Triclinic MgTl2SeSTe2 from first principles

MgTl2SeSTe2 was built from MgIn2Se2Te2 (C2; itself a constructed crystal) by replacing 50% of the Se by S in an ordered pattern, then replacing In by Tl.

How was it computed?
Our DFT code relaxed the cell in r2SCAN, with our DFT code's soft PAW datasets, plane waves to 500 eV, Gaussian smearing of 0.02 eV. That geometry also served for the hybrid HSE06 (VASP). A copy was also relaxed with PBEsol (our DFT code).

Computing times, on virtual CPUs of a shared AMD EPYC server
Method | k-points | One run
r2SCAN (our DFT code) | 4×4×6 | 2 min on 1 CPU
PBEsol (our DFT code) | 4×4×6 | 80 s on 1 CPU
r2SCAN+SOC (our DFT code) | 4×4×6 | 2.2 min on 2 CPUs
HLE17 (VASP) | 4×4×6 | not given
RS-DDH (VASP) | 3×3×3 | not given
HSE06 (VASP) | 3×3×3 | not given
One run is the wall time to compute the 7-atom cell from scratch, at fixed geometry with those k-points, plus any analysis of its bands, orbitals and charges, which differs between methods. One run of RS-DDH (VASP) leaves out the run for its permittivity.

Spin-orbit coupling is left out of the properties listed below, though the crystal holds Te and Tl. The formation energy's elemental references include the S8 molecule.

Where are the atoms?
data_MgTl2SeSTe2
_symmetry_space_group_name_H-M 'P1'
_symmetry_Int_Tables_number 1
_cell_length_a 6.08
_cell_length_b 6.23
_cell_length_c 7.391
_cell_angle_alpha 114.18
_cell_angle_beta 112.93
_cell_angle_gamma 92.1
loop_
_atom_site_label
_atom_site_fract_x
_atom_site_fract_y
_atom_site_fract_z
Mg1 0.0135 0.0128 0.0131
S1 0.3657 0.3625 0.2308
Se1 0.8625 0.8832 0.2459
Tl1 0.4872 0.485 0.9788
Tl2 0.2382 0.7278 0.4677
Te1 0.0561 0.5766 0.7071
Te2 0.6507 0.1259 0.7045

What does the calculation predict?
Band gap (eV): r2SCAN gives 0.72, HSE06 gives 1.05, PBEsol gives 0.30
Formation energy (eV/atom): r2SCAN gives −0.480, PBEsol gives −0.338
Volume per atom (Å³): r2SCAN gives 32.67, PBEsol gives 31.23
Bulk modulus (GPa): PBEsol gives 25

In r2SCAN the gap is direct; the valence edge is mainly Te p.

What is known of its stability?
At 0 K, r2SCAN finds no imaginary vibration at the zone centre.